Relaxed structures from a DFT study of CH3Br adsorbed on Al-terminated γ-TiAl(110)

They can include metastable forms and reference structures, such as a clean host or a free molecule. Learned potentials proposed many of the starting structures, and made any amorphous part.

A slab (Al48BrCH3Ti36), relaxed in rev-vdW-DF2 with the first 48 atoms held:
89
Lattice="12.1905 0 0 -4.0635 11.2331 0 0 0 25" pbc="T T F"
Al 0 1.404 6
Al 4.064 1.404 6
Al 8.127 1.404 6
Al 0 4.212 6
Al 4.064 4.212 6
Al 8.127 4.212 6
Al 0 7.021 6
Al 4.064 7.021 6
Al 8.127 7.021 6
Al 0 9.829 6
Al 4.064 9.829 6
Al 8.127 9.829 6
Ti 2.032 0 7.404
Ti 6.095 0 7.404
Ti 10.159 0 7.404
Ti 2.032 2.808 7.404
Ti 6.095 2.808 7.404
Ti 10.159 2.808 7.404
Ti -2.032 5.617 7.404
Ti 2.032 5.617 7.404
Ti 6.095 5.617 7.404
Ti -2.032 8.425 7.404
Ti 2.032 8.425 7.404
Ti 6.095 8.425 7.404
Al 0 1.404 8.808
Al 4.064 1.404 8.808
Al 8.127 1.404 8.808
Al 0 4.212 8.808
Al 4.064 4.212 8.808
Al 8.127 4.212 8.808
Al 0 7.021 8.808
Al 4.064 7.021 8.808
Al 8.127 7.021 8.808
Al 0 9.829 8.808
Al 4.064 9.829 8.808
Al 8.127 9.829 8.808
Ti 2.032 0 10.212
Ti 6.095 0 10.212
Ti 10.159 0 10.212
Ti 2.032 2.808 10.212
Ti 6.095 2.808 10.212
Ti 10.159 2.808 10.212
Ti -2.032 5.617 10.212
Ti 2.032 5.617 10.212
Ti 6.095 5.617 10.212
Ti -2.032 8.425 10.212
Ti 2.032 8.425 10.212
Ti 6.095 8.425 10.212
Al 0.001 1.407 11.636
Al 4.062 1.401 11.636
Al 8.127 1.404 11.635
Al -0.001 4.217 11.64
Al 4.064 4.212 11.635
Al 8.127 4.21 11.633
Al -0.003 7.02 11.641
Al 4.067 7.021 11.636
Al 8.127 7.021 11.631
Al -0.002 9.824 11.64
Al 4.065 9.829 11.635
Al 8.128 9.832 11.633
Ti 10.159 0.005 13.045
Ti 6.091 2.804 13.044
Ti 10.159 2.812 13.05
Ti 6.103 5.617 13.044
Ti 6.104 8.425 13.045
Ti 2.032 11.228 13.049
Ti 2.035 2.81 13.05
Ti 2.043 5.619 13.053
Ti 10.137 5.622 13.063
Ti -2.054 8.42 13.063
Ti 2.044 8.422 13.053
Ti -2.032 11.231 13.051
Al 0.001 1.409 14.367
Al 4.065 1.4 14.368
Al 8.125 1.403 14.365
Al 0.002 4.219 14.367
Al 4.072 4.213 14.369
Al 8.117 4.204 14.359
Al 0.002 7.02 14.363
Al 4.082 7.021 14.375
Al 8.107 7.02 14.42
Al 0 9.821 14.367
Al 4.073 9.829 14.369
Al 8.119 9.837 14.361
H -1.856 6.09 17.16
H -1.838 7.897 17.184
Br 8.008 7.014 17.328
C -2.24 6.991 17.647
H -2.097 6.976 18.73

A slab (Al48BrCH3Ti36), relaxed in rev-vdW-DF2 with the first 48 atoms held:
89
Lattice="12.1905 0 0 -4.0635 11.2331 0 0 0 25" pbc="T T F"
Al 0 1.404 6
Al 4.064 1.404 6
Al 8.127 1.404 6
Al 0 4.212 6
Al 4.064 4.212 6
Al 8.127 4.212 6
Al 0 7.021 6
Al 4.064 7.021 6
Al 8.127 7.021 6
Al 0 9.829 6
Al 4.064 9.829 6
Al 8.127 9.829 6
Ti 2.032 0 7.404
Ti 6.095 0 7.404
Ti 10.159 0 7.404
Ti 2.032 2.808 7.404
Ti 6.095 2.808 7.404
Ti 10.159 2.808 7.404
Ti -2.032 5.617 7.404
Ti 2.032 5.617 7.404
Ti 6.095 5.617 7.404
Ti -2.032 8.425 7.404
Ti 2.032 8.425 7.404
Ti 6.095 8.425 7.404
Al 0 1.404 8.808
Al 4.064 1.404 8.808
Al 8.127 1.404 8.808
Al 0 4.212 8.808
Al 4.064 4.212 8.808
Al 8.127 4.212 8.808
Al 0 7.021 8.808
Al 4.064 7.021 8.808
Al 8.127 7.021 8.808
Al 0 9.829 8.808
Al 4.064 9.829 8.808
Al 8.127 9.829 8.808
Ti 2.032 0 10.212
Ti 6.095 0 10.212
Ti 10.159 0 10.212
Ti 2.032 2.808 10.212
Ti 6.095 2.808 10.212
Ti 10.159 2.808 10.212
Ti -2.032 5.617 10.212
Ti 2.032 5.617 10.212
Ti 6.095 5.617 10.212
Ti -2.032 8.425 10.212
Ti 2.032 8.425 10.212
Ti 6.095 8.425 10.212
Al -0.002 1.404 11.635
Al 4.066 1.409 11.64
Al 8.127 1.401 11.633
Al -0.003 4.213 11.635
Al 4.066 4.212 11.641
Al 8.128 4.212 11.631
Al -0.001 7.021 11.635
Al 4.065 7.016 11.64
Al 8.127 7.023 11.633
Al 0.001 9.832 11.636
Al 4.062 9.826 11.636
Al 8.127 9.829 11.635
Ti 2.031 0.005 13.049
Ti 10.151 2.808 13.043
Ti 10.151 5.617 13.045
Ti -2.028 8.429 13.044
Ti 6.095 8.421 13.05
Ti 6.095 11.228 13.044
Ti 6.096 0.003 13.051
Ti 2.019 2.812 13.053
Ti 6.118 2.813 13.064
Ti 2.02 5.614 13.053
Ti 6.117 5.611 13.064
Ti 2.029 8.423 13.05
Al -0.009 1.404 14.369
Al 4.063 1.412 14.367
Al 8.136 1.396 14.36
Al -0.018 4.212 14.375
Al 4.061 4.213 14.363
Al 8.148 4.213 14.42
Al -0.008 7.021 14.369
Al 4.062 7.014 14.368
Al 8.136 7.029 14.36
Al -0.001 9.833 14.368
Al 4.064 9.824 14.367
Al 8.128 9.83 14.365
H 5.947 3.242 17.134
H 5.891 5.046 17.224
Br 8.255 4.208 17.327
C 6.315 4.133 17.652
H 6.177 4.074 18.734

A slab (Al48BrCH3Ti36), relaxed in rev-vdW-DF2 with the first 48 atoms held:
89
Lattice="12.1905 0 0 -4.0635 11.2331 0 0 0 25" pbc="T T F"
Al 0 1.404 6
Al 4.064 1.404 6
Al 8.127 1.404 6
Al 0 4.212 6
Al 4.064 4.212 6
Al 8.127 4.212 6
Al 0 7.021 6
Al 4.064 7.021 6
Al 8.127 7.021 6
Al 0 9.829 6
Al 4.064 9.829 6
Al 8.127 9.829 6
Ti 2.032 0 7.404
Ti 6.095 0 7.404
Ti 10.159 0 7.404
Ti 2.032 2.808 7.404
Ti 6.095 2.808 7.404
Ti 10.159 2.808 7.404
Ti -2.032 5.617 7.404
Ti 2.032 5.617 7.404
Ti 6.095 5.617 7.404
Ti -2.032 8.425 7.404
Ti 2.032 8.425 7.404
Ti 6.095 8.425 7.404
Al 0 1.404 8.808
Al 4.064 1.404 8.808
Al 8.127 1.404 8.808
Al 0 4.212 8.808
Al 4.064 4.212 8.808
Al 8.127 4.212 8.808
Al 0 7.021 8.808
Al 4.064 7.021 8.808
Al 8.127 7.021 8.808
Al 0 9.829 8.808
Al 4.064 9.829 8.808
Al 8.127 9.829 8.808
Ti 2.032 0 10.212
Ti 6.095 0 10.212
Ti 10.159 0 10.212
Ti 2.032 2.808 10.212
Ti 6.095 2.808 10.212
Ti 10.159 2.808 10.212
Ti -2.032 5.617 10.212
Ti 2.032 5.617 10.212
Ti 6.095 5.617 10.212
Ti -2.032 8.425 10.212
Ti 2.032 8.425 10.212
Ti 6.095 8.425 10.212
Al -0.002 1.399 11.64
Al 4.065 1.404 11.635
Al 8.127 1.407 11.633
Al -0.001 4.209 11.636
Al 4.063 4.212 11.636
Al 8.128 4.216 11.636
Al 0.001 7.02 11.635
Al 4.063 7.018 11.633
Al 8.126 7.025 11.64
Al 0.004 9.829 11.635
Al 4.063 9.829 11.631
Al 8.124 9.829 11.641
Ti 6.104 0 13.045
Ti 2.032 2.803 13.049
Ti 6.096 2.814 13.045
Ti -2.028 5.619 13.05
Ti 2.027 5.612 13.044
Ti 2.039 8.425 13.043
Ti 10.158 2.806 13.05
Ti 6.096 5.621 13.05
Ti -2.019 8.428 13.053
Ti 6.073 8.43 13.064
Ti -2.021 11.23 13.053
Ti 6.073 11.228 13.063
Al -0.001 1.397 14.368
Al 4.072 1.405 14.369
Al 8.12 1.412 14.361
Al 0.001 4.209 14.368
Al 4.061 4.211 14.365
Al 8.128 4.217 14.367
Al 0.008 7.021 14.369
Al 4.053 7.013 14.359
Al 8.129 7.027 14.367
Al 0.018 9.83 14.375
Al 4.043 9.829 14.42
Al 8.129 9.829 14.363
H 6.226 8.795 17.118
H 6.328 10.596 17.23
Br 3.945 9.817 17.329
C 5.883 9.689 17.648
H 6.022 9.614 18.729

A slab (Al48BrCH3Ti36), relaxed in rev-vdW-DF2 with the first 48 atoms held:
89
Lattice="12.1905 0 0 -4.0635 11.2331 0 0 0 25" pbc="T T F"
Al 0 1.404 6
Al 4.064 1.404 6
Al 8.127 1.404 6
Al 0 4.212 6
Al 4.064 4.212 6
Al 8.127 4.212 6
Al 0 7.021 6
Al 4.064 7.021 6
Al 8.127 7.021 6
Al 0 9.829 6
Al 4.064 9.829 6
Al 8.127 9.829 6
Ti 2.032 0 7.404
Ti 6.095 0 7.404
Ti 10.159 0 7.404
Ti 2.032 2.808 7.404
Ti 6.095 2.808 7.404
Ti 10.159 2.808 7.404
Ti -2.032 5.617 7.404
Ti 2.032 5.617 7.404
Ti 6.095 5.617 7.404
Ti -2.032 8.425 7.404
Ti 2.032 8.425 7.404
Ti 6.095 8.425 7.404
Al 0 1.404 8.808
Al 4.064 1.404 8.808
Al 8.127 1.404 8.808
Al 0 4.212 8.808
Al 4.064 4.212 8.808
Al 8.127 4.212 8.808
Al 0 7.021 8.808
Al 4.064 7.021 8.808
Al 8.127 7.021 8.808
Al 0 9.829 8.808
Al 4.064 9.829 8.808
Al 8.127 9.829 8.808
Ti 2.032 0 10.212
Ti 6.095 0 10.212
Ti 10.159 0 10.212
Ti 2.032 2.808 10.212
Ti 6.095 2.808 10.212
Ti 10.159 2.808 10.212
Ti -2.032 5.617 10.212
Ti 2.032 5.617 10.212
Ti 6.095 5.617 10.212
Ti -2.032 8.425 10.212
Ti 2.032 8.425 10.212
Ti 6.095 8.425 10.212
Al 0.001 1.399 11.64
Al 4.064 1.406 11.633
Al 8.126 1.405 11.635
Al -0.001 4.209 11.636
Al 4.064 4.213 11.636
Al 8.128 4.215 11.636
Al 0 7.018 11.633
Al 4.062 7.02 11.635
Al 8.129 7.026 11.64
Al 0.001 9.829 11.631
Al 4.06 9.829 11.635
Al 8.13 9.829 11.641
Ti 6.088 -0.001 13.044
Ti 6.1 2.812 13.044
Ti 2.032 5.611 13.045
Ti 6.095 5.621 13.049
Ti 2.023 8.424 13.044
Ti 2.031 2.804 13.05
Ti 10.155 2.806 13.05
Ti -2.031 5.619 13.051
Ti -2.009 8.43 13.063
Ti 6.083 8.428 13.053
Ti -2.01 11.228 13.063
Ti 6.083 11.23 13.053
Al -0.002 1.397 14.367
Al 4.074 1.412 14.36
Al 8.119 1.404 14.369
Al -0.001 4.207 14.367
Al 4.065 4.213 14.366
Al 8.126 4.216 14.368
Al 0.008 7.012 14.361
Al 4.055 7.02 14.369
Al 8.127 7.028 14.367
Al 0.02 9.829 14.42
Al 4.045 9.828 14.375
Al 8.125 9.829 14.363
H -2.204 10.763 17.137
H -2.232 8.957 17.209
Br 0.118 9.831 17.328
C -1.824 9.872 17.647
H -1.966 9.917 18.73

A slab (Al48BrCH3Ti36), relaxed in rev-vdW-DF2 with the first 48 atoms held:
89
Lattice="12.1905 0 0 -4.0635 11.2331 0 0 0 25" pbc="T T F"
Al 0 1.404 6
Al 4.064 1.404 6
Al 8.127 1.404 6
Al 0 4.212 6
Al 4.064 4.212 6
Al 8.127 4.212 6
Al 0 7.021 6
Al 4.064 7.021 6
Al 8.127 7.021 6
Al 0 9.829 6
Al 4.064 9.829 6
Al 8.127 9.829 6
Ti 2.032 0 7.404
Ti 6.095 0 7.404
Ti 10.159 0 7.404
Ti 2.032 2.808 7.404
Ti 6.095 2.808 7.404
Ti 10.159 2.808 7.404
Ti -2.032 5.617 7.404
Ti 2.032 5.617 7.404
Ti 6.095 5.617 7.404
Ti -2.032 8.425 7.404
Ti 2.032 8.425 7.404
Ti 6.095 8.425 7.404
Al 0 1.404 8.808
Al 4.064 1.404 8.808
Al 8.127 1.404 8.808
Al 0 4.212 8.808
Al 4.064 4.212 8.808
Al 8.127 4.212 8.808
Al 0 7.021 8.808
Al 4.064 7.021 8.808
Al 8.127 7.021 8.808
Al 0 9.829 8.808
Al 4.064 9.829 8.808
Al 8.127 9.829 8.808
Ti 2.032 0 10.212
Ti 6.095 0 10.212
Ti 10.159 0 10.212
Ti 2.032 2.808 10.212
Ti 6.095 2.808 10.212
Ti 10.159 2.808 10.212
Ti -2.032 5.617 10.212
Ti 2.032 5.617 10.212
Ti 6.095 5.617 10.212
Ti -2.032 8.425 10.212
Ti 2.032 8.425 10.212
Ti 6.095 8.425 10.212
Al 0.001 1.408 11.636
Al 4.062 1.401 11.636
Al 8.127 1.404 11.636
Al -0.001 4.217 11.64
Al 4.065 4.212 11.635
Al 8.127 4.21 11.633
Al -0.003 7.02 11.641
Al 4.067 7.021 11.636
Al 8.126 7.021 11.631
Al -0.002 9.824 11.64
Al 4.065 9.829 11.635
Al 8.128 9.832 11.633
Ti 10.159 0.005 13.045
Ti 2.036 2.811 13.05
Ti 6.091 2.804 13.044
Ti 6.102 5.617 13.044
Ti 6.105 8.425 13.045
Ti -2.032 11.231 13.05
Ti 2.032 11.228 13.049
Ti 10.159 2.812 13.051
Ti 2.044 5.62 13.053
Ti 10.137 5.621 13.064
Ti -2.054 8.419 13.063
Ti 2.043 8.422 13.053
Al 0.002 1.409 14.367
Al 4.064 1.4 14.368
Al 8.125 1.403 14.365
Al 0.003 4.219 14.367
Al 4.072 4.213 14.369
Al 8.116 4.204 14.359
Al 0.002 7.02 14.362
Al 4.082 7.022 14.375
Al 8.107 7.021 14.42
Al -0.001 9.821 14.368
Al 4.072 9.83 14.369
Al 8.12 9.837 14.361
H -1.888 6.001 17.096
H -1.795 7.8 17.243
Br 8.016 7.008 17.329
C -2.235 6.883 17.643
H -2.095 6.788 18.723
